Relaxed structures: WVS2Se2

In WVS2Se2, every V atom was replaced by Nb or Ta. Each began in the structure of WVS2Se2, and the atoms and the lattice relaxed within its symmetry.

WVS2Se2 (P-6m2), spin-polarized, relaxed in r2SCAN+D3(BJ) (our DFT code):
{"group": "P-6m2", "cell": {"a": 3.233, "c": 12.615}, "sites": [["S", "2g", 0, 0, 0.378], ["Se", "2h", "1/3", "2/3", 0.1272], ["V", "1a", 0, 0, 0], ["W", "1d", "1/3", "2/3", 0.5]]}

WVS2Se2 (P-6m2), spin-polarized, relaxed in rVV10 (our DFT code):
{"group": "P-6m2", "cell": {"a": 3.282, "c": 12.697}, "sites": [["S", "2g", 0, 0, 0.377], ["Se", "2h", "1/3", "2/3", 0.1286], ["V", "1a", 0, 0, 0], ["W", "1d", "1/3", "2/3", 0.5]]}

WVS2Se2 (P-6m2), spin-polarized, relaxed in LDA (VASP) (doubtful):
{"group": "P-6m2", "cell": {"a": 3.177, "c": 12.259}, "sites": [["S", "2g", 0, 0, 0.3737], ["Se", "2h", "1/3", "2/3", 0.1303], ["V", "1a", 0, 0, 0], ["W", "1d", "1/3", "2/3", 0.5]]}

WVS2Se2 (P-6m2), spin-polarized, relaxed in HSE06+D3(BJ) (our DFT code):
{"group": "P-6m2", "cell": {"a": 3.177, "c": 12.131}, "sites": [["S", "2g", 0, 0, 0.3729], ["Se", "2h", "1/3", "2/3", 0.1317], ["V", "1a", 0, 0, 0], ["W", "1d", "1/3", "2/3", 0.5]]}

WNbS2Se2 (P-6m2), relaxed in r2SCAN+D3(BJ) (our DFT code):
{"group": "P-6m2", "cell": {"a": 3.301, "c": 12.662}, "sites": [["Nb", "1a", 0, 0, 0], ["S", "2g", 0, 0, 0.3802], ["Se", "2h", "1/3", "2/3", 0.1356], ["W", "1d", "1/3", "2/3", 0.5]]}

WNbS2Se2 (P-6m2), relaxed in rVV10 (our DFT code):
{"group": "P-6m2", "cell": {"a": 3.347, "c": 12.78}, "sites": [["Nb", "1a", 0, 0, 0], ["S", "2g", 0, 0, 0.3794], ["Se", "2h", "1/3", "2/3", 0.1371], ["W", "1d", "1/3", "2/3", 0.5]]}

WNbS2Se2 (P-6m2), relaxed in LDA (VASP):
{"group": "P-6m2", "cell": {"a": 3.252, "c": 12.385}, "sites": [["Nb", "1a", 0, 0, 0], ["S", "2g", 0, 0, 0.3771], ["Se", "2h", "1/3", "2/3", 0.1392], ["W", "1d", "1/3", "2/3", 0.5]]}

WNbS2Se2 (P-6m2), relaxed in HSE06+D3(BJ) (our DFT code):
{"group": "P-6m2", "cell": {"a": 3.242, "c": 12.188}, "sites": [["Nb", "1a", 0, 0, 0], ["S", "2g", 0, 0, 0.3753], ["Se", "2h", "1/3", "2/3", 0.1407], ["W", "1d", "1/3", "2/3", 0.5]]}

WTaS2Se2 (P-6m2), relaxed in r2SCAN+D3(BJ) (our DFT code):
{"group": "P-6m2", "cell": {"a": 3.303, "c": 12.672}, "sites": [["S", "2g", 0, 0, 0.3803], ["Se", "2h", "1/3", "2/3", 0.1348], ["Ta", "1a", 0, 0, 0], ["W", "1d", "1/3", "2/3", 0.5]]}

WTaS2Se2 (P-6m2), relaxed in rVV10 (our DFT code):
{"group": "P-6m2", "cell": {"a": 3.35, "c": 12.773}, "sites": [["S", "2g", 0, 0, 0.3794], ["Se", "2h", "1/3", "2/3", 0.1364], ["Ta", "1a", 0, 0, 0], ["W", "1d", "1/3", "2/3", 0.5]]}

WTaS2Se2 (P-6m2), relaxed in LDA (VASP):
{"group": "P-6m2", "cell": {"a": 3.258, "c": 12.397}, "sites": [["S", "2g", 0, 0, 0.3773], ["Se", "2h", "1/3", "2/3", 0.1386], ["Ta", "1a", 0, 0, 0], ["W", "1d", "1/3", "2/3", 0.5]]}

WTaS2Se2 (P-6m2), relaxed in HSE06+D3(BJ) (our DFT code):
{"group": "P-6m2", "cell": {"a": 3.25, "c": 12.19}, "sites": [["S", "2g", 0, 0, 0.3755], ["Se", "2h", "1/3", "2/3", 0.1404], ["Ta", "1a", 0, 0, 0], ["W", "1d", "1/3", "2/3", 0.5]]}

WNbS2Se2 (P-6m2), held on the lattice of WVS2Se2, relaxed in r2SCAN+D3(BJ) (our DFT code):
{"group": "P-6m2", "cell": {"a": 3.234, "c": 12.614}, "sites": [["Nb", "1a", 0, 0, 0], ["S", "2g", 0, 0, 0.3782], ["Se", "2h", "1/3", "2/3", 0.1381], ["W", "1d", "1/3", "2/3", 0.5]]}

WNbS2Se2 (P-6m2), held on the lattice of WVS2Se2, relaxed in rVV10 (our DFT code):
{"group": "P-6m2", "cell": {"a": 3.282, "c": 12.697}, "sites": [["Nb", "1a", 0, 0, 0], ["S", "2g", 0, 0, 0.3772], ["Se", "2h", "1/3", "2/3", 0.1397], ["W", "1d", "1/3", "2/3", 0.5]]}

WNbS2Se2 (P-6m2), held on the lattice of WVS2Se2, relaxed in LDA (VASP):
{"group": "P-6m2", "cell": {"a": 3.177, "c": 12.258}, "sites": [["Nb", "1a", 0, 0, 0], ["S", "2g", 0, 0, 0.3739], ["Se", "2h", "1/3", "2/3", 0.143], ["W", "1d", "1/3", "2/3", 0.5]]}

WNbS2Se2 (P-6m2), held on the lattice of WVS2Se2, relaxed in HSE06+D3(BJ) (our DFT code):
{"group": "P-6m2", "cell": {"a": 3.177, "c": 12.132}, "sites": [["Nb", "1a", 0, 0, 0], ["S", "2g", 0, 0, 0.3732], ["Se", "2h", "1/3", "2/3", 0.1433], ["W", "1d", "1/3", "2/3", 0.5]]}
